Relaxed structures: P42/mnm TaO2(101) on R-3m Sb(0001)

4 cells of TaO2(101) on 7 of Sb(0001), with [1-2-1] along [41-50]; the film is strained by +0.3% and +0.2% in the plane and −0.1% along its normal. The learned potential PET-MAD placed the film on the substrate, for up to three pairs of terminations. DFT then relaxed up to 6 Å on each side of the interface, with the rest of the substrate held and the rest of the film rigid, and the same atoms of each slab alone.

The strained slab of P42/mnm TaO2(101) alone (80 O and 40 Ta atoms), relaxed in r2SCAN+rVV10:
120
Lattice="-2.1648 11.2488 0 -8.6593 -7.4992 0 0 0 25.6" pbc="T T F"
O -8.745 -6.765 7.177
O -4.495 -3.243 7.178
O -7.121 -2.078 7.177
O -2.872 1.444 7.178
O -5.498 2.609 7.177
O -8.284 3.319 7.178
O -1.248 6.131 7.178
O -3.874 7.296 7.177
Ta -8.691 -2.782 7.974
Ta -5.294 -1.722 7.976
Ta -1.656 0.03 7.974
Ta -7.068 1.905 7.974
Ta -3.671 2.965 7.976
Ta -9.083 4.84 7.976
Ta -5.444 6.592 7.974
Ta -2.047 7.652 7.976
O -7.616 -4.512 8.361
O -3.379 -1.025 8.362
O -5.992 0.175 8.361
O -8.791 0.85 8.362
O -1.756 3.662 8.362
O -4.369 4.862 8.361
O -7.168 5.537 8.362
O -2.745 9.549 8.361
O -5.778 -2.49 9.703
O -8.598 -1.875 9.699
O -1.562 0.937 9.699
O -4.154 2.197 9.703
O -6.974 2.812 9.699
O -9.566 4.072 9.703
O -2.531 6.884 9.703
O -5.35 7.499 9.699
Ta -7.447 -3.491 10.247
Ta -5.823 1.196 10.247
Ta -4.2 5.883 10.247
Ta -2.576 10.57 10.247
Ta -3.873 -1.932 10.252
Ta -9.285 -0.058 10.252
Ta -2.25 2.755 10.252
Ta -7.662 4.629 10.252
O -6.122 -4.941 11.048
O -8.971 -4.424 11.049
O -1.935 -1.612 11.049
O -4.498 -0.254 11.048
O -7.348 0.263 11.049
O -9.91 1.621 11.048
O -2.875 4.434 11.048
O -5.724 4.95 11.049
O -4.413 -2.898 12.095
O -7.27 -2.4 12.093
O -9.826 -1.023 12.095
O -0.234 0.412 12.093
O -2.79 1.789 12.095
O -5.646 2.287 12.093
O -8.202 3.664 12.095
O -4.023 6.974 12.093
Ta -6.085 -3.876 12.732
Ta -7.98 -0.596 12.733
Ta -4.462 0.811 12.732
Ta -0.944 2.216 12.733
Ta -9.873 2.686 12.732
Ta -6.356 4.091 12.733
Ta -2.838 5.498 12.732
Ta -4.732 8.778 12.733
O -7.701 -4.941 13.48
O -3.179 -0.635 13.481
O -6.077 -0.253 13.48
O -8.591 1.239 13.481
O -1.556 4.052 13.481
O -4.454 4.434 13.48
O -6.968 5.926 13.481
O -2.83 9.12 13.48
O -5.735 -2.962 14.512
O -8.272 -1.533 14.51
O -1.236 1.279 14.51
O -4.112 1.725 14.512
O -6.648 3.154 14.51
O -9.524 3.6 14.512
O -2.488 6.412 14.512
O -5.024 7.841 14.51
Ta -7.946 -5.954 15.34
Ta -6.323 -1.267 15.34
Ta -2.744 0.309 15.34
Ta -8.156 2.184 15.34
Ta -4.699 3.42 15.34
Ta -1.12 4.996 15.34
Ta -6.532 6.871 15.34
Ta -3.075 8.107 15.34
O -8.667 -4.154 15.839
O -1.632 -1.342 15.839
O -4.425 -0.659 15.84
O -7.044 0.533 15.839
O -9.837 1.216 15.84
O -2.801 4.028 15.84
O -5.42 5.22 15.839
O -8.213 5.903 15.84
O -8.501 -6.818 17.173
O -4.269 -3.355 17.169
O -6.877 -2.131 17.173
O -9.681 -1.48 17.169
O -2.645 1.332 17.169
O -5.253 2.556 17.173
O -8.057 3.207 17.169
O -3.63 7.243 17.173
Ta -8.597 -3.186 17.594
Ta -4.969 -1.461 17.595
Ta -1.561 -0.374 17.594
Ta -6.973 1.501 17.594
Ta -3.345 3.226 17.595
Ta -8.758 5.1 17.595
Ta -5.35 6.188 17.594
Ta -1.722 7.913 17.595
O -3.099 -1.103 18.348
O -8.511 0.771 18.348
O -1.476 3.584 18.348
O -6.888 5.458 18.348
O -7.349 -4.625 18.352
O -5.725 0.062 18.352
O -4.101 4.749 18.352
O -2.478 9.436 18.352
